Relaxed structures: Fd-3m NdPt2(111) on P63/mmc Er(0001)

3 cells of NdPt2(111) on 7 of Er(0001), with [11-2] along [5-4-10]; the film is strained by −0.4% and −0.4% in the plane and +0.5% along its normal. The learned potential PET-MAD placed the film on the substrate, for up to three pairs of terminations. DFT then relaxed up to 6 Å on each side of the interface, with the rest of the substrate held and the rest of the film rigid, and the same atoms of each slab alone.

The interface (35 Er, 18 Nd and 36 Pt atoms), relaxed in r2SCAN+rVV10:
89
Lattice="-1.7842 9.2712 0 -7.1369 -6.1808 0 0 0 40.32" pbc="T T F"
Er -7.136 -2.074 6.78
Er -3.568 -2.074 6.78
Er -5.352 1.017 6.78
Er -1.784 1.017 6.78
Er -7.136 4.107 6.78
Er -3.568 4.107 6.78
Er -1.784 7.198 6.78
Er -7.136 -4.123 9.554
Er -5.352 -1.033 9.554
Er -1.784 -1.033 9.554
Er -7.136 2.058 9.554
Er -3.568 2.058 9.554
Er -5.352 5.148 9.554
Er -1.784 5.148 9.554
Er -7.137 -2.06 12.442
Er -3.568 -2.06 12.442
Er -5.353 1.03 12.442
Er -1.784 1.03 12.442
Er -7.137 4.121 12.442
Er -3.568 4.121 12.442
Er -1.784 7.211 12.442
Er -1.782 -1.064 15.143
Er -7.157 -4.087 15.238
Er -5.321 -1 15.243
Er -7.197 2.08 15.188
Er -5.378 5.139 15.238
Er -1.761 5.186 15.161
Er -3.581 2.077 15.253
Er -1.867 0.932 17.986
Er -3.431 4.061 18.012
Er -7.145 -2.109 18.071
Er -3.589 -2.034 18.074
Er -5.329 1.154 18.062
Er -7.092 4.114 18.093
Er -1.801 7.209 19.995
Pt -2.648 -0.692 20.175
Pt -6.475 2.611 20.214
Pt -1.643 4.275 20.189
Nd -0.503 1.42 20.949
Nd -5.699 -0.335 20.959
Nd -4.574 5.039 20.963
Pt -7.777 2.028 22.535
Pt -1.548 5.674 22.529
Pt -3.28 7.727 22.503
Pt -5.106 2.523 22.648
Pt -2.441 3.112 22.649
Pt -6.88 -2.523 22.653
Pt -4.139 -2.108 22.664
Pt -3.265 0.507 22.658
Pt -6.93 4.593 22.651
Nd -6.035 0.021 24.255
Nd -0.646 0.971 24.257
Nd -4.162 5.165 24.261
Pt -3.615 2.056 24.847
Pt -1.841 7.205 24.816
Pt -5.405 -3.098 24.854
Nd -3.037 -1.032 25.392
Nd -6.57 3.093 25.388
Nd -1.231 4.091 25.392
Pt -6.589 -4.129 27.061
Pt -5.702 -1.552 27.061
Pt -7.486 0.506 27.056
Pt -4.805 1.022 27.061
Pt -2.133 1.536 27.056
Pt -3.918 3.599 27.061
Pt -5.702 5.657 27.056
Pt -3.02 6.172 27.061
Pt -2.134 8.75 27.061
Nd -3.029 -1.036 28.758
Nd -6.597 3.084 28.758
Nd -1.244 4.114 28.758
Pt -6.001 -0.006 29.33
Pt -0.648 1.024 29.33
Pt -4.217 5.145 29.33
Nd -5.405 -3.093 29.861
Nd -3.621 2.058 29.861
Nd -1.836 7.208 29.861
Pt -7.194 -1.037 31.631
Pt -4.498 -0.537 31.621
Pt -1.841 -0.007 31.631
Pt -6.279 1.549 31.628
Pt -0.927 2.579 31.628
Pt -8.066 3.583 31.621
Pt -5.409 4.114 31.631
Pt -2.714 4.614 31.621
Pt -4.495 6.699 31.628
Nd -5.411 -3.096 33.157
Nd -3.627 2.054 33.157
Nd -1.842 7.205 33.157

The strained slab of Fd-3m NdPt2(111) alone (18 Nd and 36 Pt atoms), relaxed in r2SCAN+rVV10:
54
Lattice="-1.7842 9.2712 0 -7.1369 -6.1808 0 0 0 25.92" pbc="T T F"
Pt -3.019 -1.024 6.662
Pt -6.575 3.058 6.663
Pt -1.265 4.096 6.663
Nd -5.99 0.019 7.086
Nd -0.704 1.023 7.083
Nd -4.209 5.11 7.085
Pt -6.884 -2.595 8.863
Pt -4.194 -2.071 8.877
Pt -3.3 0.484 8.89
Pt -7.765 2.057 8.889
Pt -5.103 2.554 8.877
Pt -2.409 3.084 8.891
Pt -6.87 4.607 8.877
Pt -1.509 5.637 8.888
Pt -3.32 7.7 8.875
Nd -5.986 -0.024 10.477
Nd -0.627 1.012 10.475
Nd -4.205 5.135 10.477
Pt -5.401 -3.106 11.054
Pt -3.616 2.046 11.06
Pt -1.833 7.196 11.059
Nd -3.013 -1.048 11.629
Nd -6.581 3.07 11.63
Nd -1.231 4.101 11.629
Pt -6.585 -4.139 13.279
Pt -5.698 -1.562 13.279
Pt -7.482 0.496 13.273
Pt -4.801 1.011 13.279
Pt -2.13 1.526 13.273
Pt -3.914 3.589 13.279
Pt -5.698 5.647 13.273
Pt -3.017 6.162 13.279
Pt -2.13 8.739 13.279
Nd -3.025 -1.047 14.976
Nd -6.593 3.074 14.976
Nd -1.241 4.104 14.976
Pt -5.998 -0.016 15.547
Pt -0.645 1.014 15.547
Pt -4.213 5.134 15.547
Nd -5.401 -3.103 16.078
Nd -3.617 2.048 16.078
Nd -1.833 7.198 16.078
Pt -7.19 -1.047 17.849
Pt -4.494 -0.547 17.839
Pt -1.837 -0.017 17.849
Pt -6.276 1.539 17.846
Pt -0.923 2.569 17.846
Pt -8.063 3.573 17.839
Pt -5.406 4.103 17.849
Pt -2.71 4.603 17.839
Pt -4.492 6.689 17.846
Nd -5.407 -3.107 19.375
Nd -3.623 2.044 19.375
Nd -1.839 7.195 19.375

The interface (35 Er, 18 Nd and 36 Pt atoms), relaxed in r2SCAN+rVV10:
89
Lattice="-1.7842 9.2712 0 -7.1369 -6.1808 0 0 0 40.32" pbc="T T F"
Er -7.136 -2.074 7.289
Er -3.568 -2.074 7.289
Er -5.352 1.017 7.289
Er -1.784 1.017 7.289
Er -7.136 4.107 7.289
Er -3.568 4.107 7.289
Er -1.784 7.198 7.289
Er -7.136 -4.123 10.062
Er -5.352 -1.033 10.062
Er -1.784 -1.033 10.062
Er -7.136 2.058 10.062
Er -3.568 2.058 10.062
Er -5.352 5.148 10.062
Er -1.784 5.148 10.062
Er -7.137 -2.06 12.95
Er -3.568 -2.06 12.95
Er -5.353 1.03 12.95
Er -1.784 1.03 12.95
Er -7.137 4.121 12.95
Er -3.568 4.121 12.95
Er -1.784 7.211 12.95
Er -1.775 -1.018 15.644
Er -1.784 5.14 15.644
Er -5.38 5.165 15.638
Er -7.144 -4.114 15.651
Er -5.4 -1.008 15.842
Er -3.559 2.019 15.809
Er -7.115 2.102 15.821
Er -3.706 4.295 18.33
Er -3.323 -2.021 18.353
Er -1.846 6.992 18.353
Er -7.3 -2.18 18.584
Er -1.569 0.938 18.573
Er -7.135 4.333 18.579
Er -5.346 1.04 18.753
Pt -3.565 6.17 20.464
Pt -7.14 -4.114 20.751
Nd -4.946 -1.926 21.137
Nd -8.193 2.183 21.148
Nd -2.974 2.939 21.144
Pt -5.356 1.069 21.47
Nd -7.947 -0.942 22.119
Nd -2.339 -0.158 22.107
Nd -5.822 4.31 22.12
Pt -6.837 -5.607 23.682
Pt -5.964 -3.067 23.686
Pt -3.251 -2.553 23.711
Pt -1.459 2.598 23.668
Pt -3.272 4.686 23.722
Pt -2.393 7.24 23.726
Pt -5.048 -0.475 23.754
Pt -6.829 1.58 23.754
Pt -4.16 2.091 23.754
Nd -7.696 -1.001 25.421
Nd -2.367 0.052 25.416
Nd -5.944 4.136 25.425
Pt -4.75 -2.041 25.963
Pt -8.323 2.111 25.963
Pt -2.937 3.121 25.961
Nd -7.118 -4.089 26.495
Nd -5.334 1.061 26.495
Nd -3.549 6.212 26.495
Pt -4.44 -3.574 28.172
Pt -6.227 -1.513 28.178
Pt -3.549 -1.003 28.177
Pt -0.874 -0.483 28.178
Pt -8.008 0.547 28.172
Pt -2.656 1.577 28.172
Pt -7.117 3.118 28.177
Pt -4.442 3.638 28.178
Pt -1.765 4.148 28.177
Nd -7.116 -4.083 29.906
Nd -5.332 1.067 29.906
Nd -3.548 6.218 29.906
Pt -7.711 -0.994 30.397
Pt -2.358 0.036 30.397
Pt -5.927 4.156 30.397
Nd -4.741 -2.023 31.495
Nd -8.31 2.097 31.495
Nd -2.957 3.128 31.495
Pt -5.658 -4.593 32.609
Pt -7.415 -2.565 32.611
Pt -2.062 -1.535 32.611
Pt -6.51 0.048 32.612
Pt -3.874 0.558 32.609
Pt -1.157 1.079 32.612
Pt -5.631 2.586 32.611
Pt -4.725 5.199 32.612
Pt -2.089 5.708 32.609

The strained slab of Fd-3m NdPt2(111) alone (18 Nd and 36 Pt atoms), relaxed in r2SCAN+rVV10:
54
Lattice="-1.7842 9.2712 0 -7.1369 -6.1808 0 0 0 25.6" pbc="T T F"
Nd -4.77 -1.992 7.074
Nd -8.328 2.126 7.068
Nd -2.972 3.164 7.07
Pt -7.122 -4.047 7.58
Pt -5.352 1.094 7.58
Pt -3.545 6.238 7.58
Nd -7.741 -0.957 8.294
Nd -2.386 0.069 8.287
Nd -5.952 4.187 8.288
Pt -6.832 -5.609 9.833
Pt -5.937 -3.023 9.847
Pt -3.265 -2.512 9.837
Pt -5.047 -0.457 9.839
Pt -4.152 2.128 9.837
Pt -1.479 2.638 9.846
Pt -3.265 4.694 9.845
Pt -2.369 7.28 9.845
Pt -6.831 1.608 9.852
Nd -7.72 -0.968 11.585
Nd -2.368 0.063 11.582
Nd -5.936 4.184 11.583
Pt -4.749 -1.992 12.096
Pt -8.323 2.131 12.097
Pt -2.97 3.155 12.097
Nd -7.128 -4.057 12.632
Nd -5.344 1.094 12.632
Nd -3.559 6.245 12.632
Pt -4.45 -3.541 14.309
Pt -6.237 -1.48 14.315
Pt -3.559 -0.97 14.315
Pt -0.884 -0.45 14.315
Pt -8.018 0.58 14.309
Pt -2.666 1.61 14.309
Pt -7.128 3.15 14.315
Pt -4.452 3.671 14.315
Pt -1.775 4.18 14.315
Nd -7.126 -4.051 16.043
Nd -5.342 1.1 16.043
Nd -3.558 6.251 16.043
Pt -7.721 -0.962 16.534
Pt -2.369 0.069 16.534
Pt -5.937 4.189 16.534
Nd -4.751 -1.99 17.633
Nd -8.32 2.13 17.633
Nd -2.967 3.16 17.633
Pt -5.668 -4.56 18.746
Pt -7.425 -2.532 18.749
Pt -2.072 -1.502 18.749
Pt -6.52 0.081 18.749
Pt -3.884 0.59 18.746
Pt -1.167 1.111 18.749
Pt -5.641 2.619 18.749
Pt -4.735 5.232 18.749
Pt -2.099 5.741 18.746

The interface (35 Er, 18 Nd and 36 Pt atoms), relaxed in r2SCAN+rVV10:
89
Lattice="-1.7842 9.2712 0 -7.1369 -6.1808 0 0 0 40.32" pbc="T T F"
Er -7.136 -2.074 7.289
Er -3.568 -2.074 7.289
Er -5.352 1.017 7.289
Er -1.784 1.017 7.289
Er -7.136 4.107 7.289
Er -3.568 4.107 7.289
Er -1.784 7.198 7.289
Er -7.136 -4.123 10.062
Er -5.352 -1.033 10.062
Er -1.784 -1.033 10.062
Er -7.136 2.058 10.062
Er -3.568 2.058 10.062
Er -5.352 5.148 10.062
Er -1.784 5.148 10.062
Er -7.137 -2.06 12.95
Er -3.568 -2.06 12.95
Er -5.353 1.03 12.95
Er -1.784 1.03 12.95
Er -7.137 4.121 12.95
Er -3.568 4.121 12.95
Er -1.784 7.211 12.95
Er -7.382 -3.969 15.478
Er -7.142 1.743 15.479
Er -5.08 5.301 15.467
Er -5.255 -1.202 15.93
Er -1.682 -0.855 15.928
Er -3.762 2.083 15.901
Er -1.778 5.141 16.46
Er -7.101 4.106 17.311
Er -6.389 0.951 18.721
Er -1.268 1.957 18.707
Er -4.732 6.307 18.714
Er -6.001 -2.255 19.014
Er -4.221 3.24 18.999
Er -2.151 8.218 18.999
Nd -3.534 -0.014 19.98
Nd -1.746 5.125 20.093
Nd -7.103 4.094 20.347
Pt -4.403 -2.549 21.435
Pt -6.191 -0.54 21.391
Pt -0.901 0.483 21.433
Pt -5.28 2.007 21.443
Pt -2.647 2.544 21.377
Pt -3.529 7.204 21.38
Pt -7.127 -3.095 21.5
Pt -7.988 1.487 21.48
Pt -4.39 4.633 21.491
Nd -3.525 -0.023 23.283
Nd -1.734 5.129 23.321
Nd -7.085 4.099 23.402
Pt -4.097 3.058 23.749
Pt -2.344 8.22 23.748
Pt -5.888 -2.068 23.75
Nd -6.494 1.003 24.3
Nd -1.153 2.035 24.299
Nd -4.704 6.173 24.3
Pt -5.589 -3.63 25.984
Pt -7.376 -1.569 25.99
Pt -4.698 -1.059 25.99
Pt -2.023 -0.538 25.99
Pt -3.805 1.521 25.984
Pt -8.267 3.062 25.99
Pt -5.592 3.582 25.99
Pt -2.914 4.092 25.99
Pt -2.021 6.672 25.984
Nd -6.481 1.01 27.678
Nd -1.128 2.04 27.678
Nd -4.697 6.161 27.678
Pt -3.509 -0.021 28.242
Pt -7.077 4.099 28.242
Pt -1.725 5.13 28.242
Nd -5.888 -2.082 28.885
Nd -4.104 3.069 28.885
Nd -2.32 8.219 28.885
Pt -6.78 -4.659 30.491
Pt -3.21 -1.569 30.489
Pt -7.671 -0.027 30.487
Pt -4.996 0.492 30.491
Pt -2.319 1.004 30.487
Pt -6.779 2.551 30.489
Pt -1.426 3.581 30.489
Pt -5.887 5.124 30.487
Pt -3.212 5.643 30.491
Nd -5.893 -2.082 32.45
Nd -4.108 3.069 32.45
Nd -2.324 8.219 32.45
Pt -6.5 1.001 32.721
Pt -1.147 2.031 32.721
Pt -4.715 6.151 32.721

The strained slab of Fd-3m NdPt2(111) alone (18 Nd and 36 Pt atoms), relaxed in r2SCAN+rVV10:
54
Lattice="-1.7842 9.2712 0 -7.1369 -6.1808 0 0 0 25.92" pbc="T T F"
Nd -3.547 -0.006 6.704
Nd -7.117 4.115 6.704
Nd -1.764 5.144 6.704
Pt -7.202 -3.005 8.185
Pt -4.442 -2.74 8.192
Pt -6.053 -0.486 8.189
Pt -0.7 0.544 8.19
Pt -8.011 1.38 8.192
Pt -5.418 2.145 8.184
Pt -2.658 2.41 8.192
Pt -4.269 4.664 8.189
Pt -3.633 7.295 8.184
Nd -3.507 -0.015 9.933
Nd -7.075 4.105 9.933
Nd -1.723 5.136 9.933
Pt -5.894 -2.077 10.401
Pt -4.11 3.074 10.401
Pt -2.326 8.224 10.401
Nd -6.484 1.013 10.975
Nd -1.132 2.043 10.975
Nd -4.7 6.163 10.975
Pt -5.591 -3.624 12.642
Pt -7.377 -1.563 12.648
Pt -4.7 -1.053 12.648
Pt -2.025 -0.532 12.648
Pt -3.806 1.527 12.642
Pt -8.268 3.068 12.648
Pt -5.593 3.588 12.648
Pt -2.916 4.098 12.648
Pt -2.022 6.678 12.642
Nd -6.482 1.016 14.336
Nd -1.13 2.046 14.336
Nd -4.698 6.167 14.336
Pt -3.511 -0.015 14.9
Pt -7.079 4.105 14.9
Pt -1.726 5.136 14.9
Nd -5.89 -2.076 15.543
Nd -4.106 3.075 15.543
Nd -2.322 8.226 15.543
Pt -6.782 -4.652 17.149
Pt -3.212 -1.563 17.147
Pt -7.673 -0.021 17.145
Pt -4.997 0.498 17.149
Pt -2.32 1.01 17.145
Pt -6.78 2.557 17.147
Pt -1.428 3.587 17.147
Pt -5.889 5.13 17.145
Pt -3.213 5.649 17.149
Nd -5.894 -2.076 19.108
Nd -4.11 3.075 19.108
Nd -2.326 8.225 19.108
Pt -6.501 1.007 19.379
Pt -1.149 2.037 19.379
Pt -4.717 6.157 19.379
